Relaxed structures: Fd-3m YPt2(110) on P63/mmc K3Sb(0001)

4 cells of YPt2(110) on 5 of K3Sb(0001), with [1-10] along [1-100]; the film is strained by −1.2% and −3.2% in the plane and +2.0% along its normal. The learned potential PET-MAD placed the film on the substrate, for up to three pairs of terminations. DFT then relaxed up to 6 Å on each side of the interface, with the rest of the substrate held and the rest of the film rigid, and the same atoms of each slab alone.

The strained slab of Fd-3m YPt2(110) alone (80 Pt and 40 Y atoms), relaxed in r2SCAN+rVV10:
120
Lattice="0 10.4444 0 -15.0752 -5.2222 0 0 0 25.6" pbc="T T F"
Y -11.74 -2.43 6.76
Y -9.516 0.18 6.758
Y -1.978 0.181 6.759
Y -11.74 2.792 6.761
Y -4.202 2.792 6.762
Y -9.516 5.402 6.76
Y -1.977 5.403 6.76
Y -4.202 8.014 6.761
Pt -14.42 -3.76 7.081
Pt -14.373 -1.148 7.084
Pt -6.834 -1.15 7.084
Pt -14.419 1.463 7.082
Pt -6.883 1.461 7.081
Pt -14.374 4.074 7.084
Pt -6.834 4.072 7.085
Pt -6.884 6.683 7.082
Pt -9.02 -2.408 7.809
Pt -12.233 0.201 7.805
Pt -4.696 0.202 7.806
Pt -9.02 2.813 7.809
Pt -1.482 2.813 7.811
Pt -12.234 5.424 7.806
Pt -4.697 5.425 7.807
Pt -1.482 8.035 7.81
Y -13.455 -2.514 9.546
Pt -10.824 -1.378 9.465
Y -7.806 0.098 9.543
Y -0.266 0.099 9.544
Pt -10.438 1.233 9.463
Pt -2.899 1.231 9.463
Y -13.455 2.708 9.546
Y -5.919 2.707 9.547
Pt -10.823 3.843 9.465
Pt -3.288 3.842 9.465
Y -7.805 5.321 9.544
Y -0.266 5.321 9.544
Pt -10.437 6.455 9.463
Pt -2.898 6.454 9.464
Y -5.918 7.93 9.546
Pt -3.288 9.064 9.464
Pt -8.745 -2.424 10.791
Pt -12.514 0.189 10.792
Pt -4.976 0.188 10.793
Pt -8.745 2.799 10.791
Pt -1.208 2.799 10.791
Pt -12.514 5.411 10.793
Pt -4.976 5.411 10.792
Pt -1.208 8.021 10.791
Pt -14.401 -3.75 12.193
Y -11.602 -2.441 12.191
Pt -14.395 -1.138 12.187
Pt -6.857 -1.138 12.187
Y -9.66 0.167 12.193
Y -2.122 0.167 12.193
Pt -14.401 1.473 12.193
Pt -6.864 1.473 12.193
Y -11.602 2.781 12.191
Y -4.064 2.781 12.191
Pt -14.395 4.084 12.187
Pt -6.857 4.085 12.187
Y -9.66 5.389 12.193
Y -2.122 5.389 12.193
Pt -6.864 6.695 12.193
Y -4.064 8.003 12.191
Pt -8.743 -2.438 13.568
Pt -12.515 0.17 13.567
Pt -4.978 0.171 13.567
Pt -8.743 2.784 13.568
Pt -1.206 2.784 13.568
Pt -12.515 5.393 13.567
Pt -4.978 5.393 13.567
Pt -1.206 8.006 13.568
Y -13.417 -2.446 14.936
Pt -10.639 -1.148 14.94
Y -7.844 0.167 14.934
Y -0.306 0.167 14.934
Pt -10.619 1.464 14.932
Pt -3.081 1.464 14.932
Y -13.417 2.777 14.936
Y -5.879 2.777 14.936
Pt -10.639 4.074 14.94
Pt -3.102 4.074 14.94
Y -7.844 5.389 14.934
Y -0.306 5.389 14.934
Pt -10.619 6.686 14.932
Pt -3.081 6.686 14.932
Y -5.879 7.999 14.936
Pt -3.102 9.296 14.94
Pt -8.7 -2.443 16.242
Pt -12.559 0.175 16.237
Pt -5.022 0.175 16.237
Pt -8.7 2.779 16.242
Pt -1.163 2.779 16.242
Pt -12.559 5.397 16.237
Pt -5.022 5.397 16.237
Pt -1.163 8.001 16.242
Pt -14.406 -3.757 17.633
Pt -14.389 -1.146 17.625
Pt -6.852 -1.146 17.625
Pt -14.406 1.465 17.633
Pt -6.868 1.465 17.633
Pt -14.389 4.076 17.625
Pt -6.852 4.077 17.625
Pt -6.868 6.687 17.633
Y -11.715 -2.45 17.866
Y -9.545 0.161 17.867
Y -2.007 0.161 17.867
Y -11.715 2.772 17.866
Y -4.177 2.772 17.866
Y -9.545 5.383 17.867
Y -2.007 5.383 17.867
Y -4.177 7.994 17.866
Pt -9.085 -2.446 18.87
Pt -12.178 0.161 18.866
Pt -4.64 0.162 18.866
Pt -9.085 2.776 18.87
Pt -1.547 2.776 18.87
Pt -12.178 5.384 18.866
Pt -4.64 5.384 18.866
Pt -1.547 7.998 18.87
